Relaxed point defects in InAlO3 (R3c)

Each is one defect in a periodic cell, named by the atoms that it adds and removes. Nearby atoms may have rearranged, and its site needn't be the most stable one. Unless it was free, the lattice is the bulk crystal's, which may come from another functional.

One interstitial H atom (Al16HIn16O48, charge +1), loosely relaxed in r2SCAN:
81
Lattice="-5.1414 -8.9052 0 -10.2829 0 0 -5.1414 -2.9684 -8.8886" pbc="T T T"
Al -15.412 -11.861 -8.869
Al -12.838 -7.419 -8.853
Al -7.702 -7.414 -8.858
O -10.835 -10.468 -7.93
O -15.929 -10.333 -7.898
O -8.798 -8.654 -7.909
O -13.903 -8.628 -7.888
O -16.406 -7.722 -7.889
O -11.227 -7.721 -7.898
O -13.375 -5.882 -7.897
O -8.243 -5.892 -7.891
O -11.344 -4.163 -7.898
O -6.183 -4.22 -7.937
O -13.853 -3.256 -7.925
O -8.678 -3.269 -7.906
In -17.965 -10.383 -7.412
In -15.414 -5.94 -7.363
In -10.278 -5.883 -7.373
In -12.92 -10.377 -7.333
H -10.251 -10.714 -7.153
Al -15.438 -8.89 -6.638
Al -10.275 -8.732 -6.591
Al -12.86 -4.44 -6.643
Al -7.698 -4.444 -6.649
O -9.331 -10.172 -5.811
O -14.379 -10.113 -5.659
O -17.05 -9.205 -5.694
O -11.869 -9.175 -5.717
O -14.899 -7.376 -5.661
O -9.718 -7.313 -5.65
O -11.785 -5.663 -5.684
O -6.64 -5.651 -5.667
O -14.437 -4.757 -5.669
O -9.293 -4.733 -5.679
O -12.335 -2.9 -5.694
O -7.157 -2.898 -5.699
In -10.287 -2.966 -5.152
In -12.855 -7.395 -5.138
In -7.684 -7.392 -5.132
In -5.152 -3.013 -5.061
Al -10.268 -5.916 -4.406
Al -5.132 -5.939 -4.412
Al -12.835 -1.487 -4.432
Al -7.707 -1.481 -4.413
O -8.267 -8.867 -3.502
O -13.368 -8.849 -3.466
O -6.195 -7.162 -3.454
O -11.333 -7.149 -3.456
O -10.809 -4.399 -3.455
O -8.754 -2.719 -3.469
O -3.624 -2.694 -3.467
O -11.253 -1.789 -3.474
O -13.83 -6.228 -3.441
O -8.675 -6.232 -3.436
O -5.664 -4.419 -3.418
O -6.12 -1.779 -3.444
In -15.41 -8.91 -2.99
In -10.285 -8.888 -2.914
In -7.708 -4.453 -2.906
In -12.84 -4.442 -2.916
Al -12.85 -7.416 -2.199
Al -7.7 -7.427 -2.195
Al -10.266 -2.98 -2.212
Al -5.137 -2.953 -2.172
O -6.647 -8.685 -1.275
O -14.463 -7.727 -1.252
O -9.711 -1.454 -1.285
O -11.796 -8.635 -1.228
O -9.291 -7.722 -1.234
O -12.324 -5.895 -1.216
O -7.145 -5.921 -1.192
O -9.205 -4.202 -1.233
O -4.057 -4.162 -1.232
O -11.856 -3.274 -1.238
O -6.718 -3.28 -1.217
O -4.611 -1.43 -1.224
In -5.097 -5.904 -0.759
In -10.278 -5.929 -0.706
In -7.686 -1.488 -0.705
In -2.575 -1.503 -0.708
Al -10.273 -0.103 -0.105

One interstitial H atom (Al16HIn16O48, charge -1), loosely relaxed in r2SCAN:
81
Lattice="-5.1414 -8.9052 0 -10.2829 0 0 -5.1414 -2.9684 -8.8886" pbc="T T T"
Al -17.977 -7.44 -8.851
Al -12.844 -7.438 -8.849
Al -10.279 -2.992 -8.849
Al -5.134 -2.977 -8.849
O -15.957 -10.363 -7.893
O -10.804 -10.341 -7.913
O -13.899 -8.664 -7.894
O -8.752 -8.673 -7.895
O -16.378 -7.754 -7.915
O -11.252 -7.74 -7.896
O -13.377 -5.908 -7.896
O -8.223 -5.91 -7.893
O -11.348 -4.219 -7.913
O -6.192 -4.199 -7.89
O -13.819 -3.278 -7.894
O -8.689 -3.297 -7.89
In -12.846 -10.406 -7.375
In -15.413 -5.954 -7.379
In -10.273 -5.957 -7.379
In -17.984 -10.407 -7.348
Al -15.423 -8.92 -6.637
Al -10.271 -8.931 -6.638
Al -12.837 -4.465 -6.638
Al -7.702 -4.47 -6.616
O -6.589 -5.75 -5.753
O -9.371 -4.795 -5.753
O -9.225 -10.169 -5.67
O -14.369 -10.142 -5.681
O -17.02 -9.206 -5.67
O -11.864 -9.213 -5.673
O -14.87 -7.402 -5.671
O -9.741 -7.407 -5.683
O -11.801 -5.702 -5.67
O -14.424 -4.767 -5.684
O -12.287 -2.939 -5.67
O -7.152 -2.869 -5.744
In -12.844 -7.439 -5.149
In -7.715 -7.411 -5.095
In -10.244 -2.989 -5.098
In -5.147 -3.006 -5.1
H -7.719 -4.491 -4.507
Al -10.277 -5.978 -4.405
Al -15.394 -5.943 -4.406
Al -12.842 -1.501 -4.414
Al -7.721 -1.487 -4.403
O -13.384 -8.849 -3.456
O -11.353 -7.199 -3.455
O -13.8 -6.262 -3.454
O -8.232 -8.915 -3.43
O -6.191 -7.169 -3.445
O -8.796 -6.416 -3.377
O -10.795 -4.426 -3.447
O -5.485 -4.436 -3.386
O -3.586 -2.707 -3.431
O -8.832 -2.558 -3.378
O -11.282 -1.788 -3.433
O -6.116 -1.808 -3.446
In -15.416 -8.928 -2.92
In -10.267 -8.918 -2.917
In -12.847 -4.466 -2.919
In -7.702 -4.468 -2.854
Al -7.73 -7.45 -2.184
Al -12.845 -7.438 -2.207
Al -10.268 -2.955 -2.185
Al -5.107 -3.001 -2.187
O -11.794 -8.67 -1.236
O -6.653 -8.658 -1.222
O -9.3 -7.77 -1.18
O -14.439 -7.732 -1.237
O -12.301 -5.912 -1.237
O -7.18 -5.918 -1.213
O -9.219 -4.198 -1.21
O -4.049 -4.204 -1.184
O -11.855 -3.285 -1.225
O -6.711 -3.293 -1.214
O -4.6 -1.467 -1.222
O -9.761 -1.437 -1.181
In -10.266 -5.96 -0.71
In -5.131 -5.944 -0.711
In -7.711 -1.504 -0.711
In -2.561 -1.501 -0.689
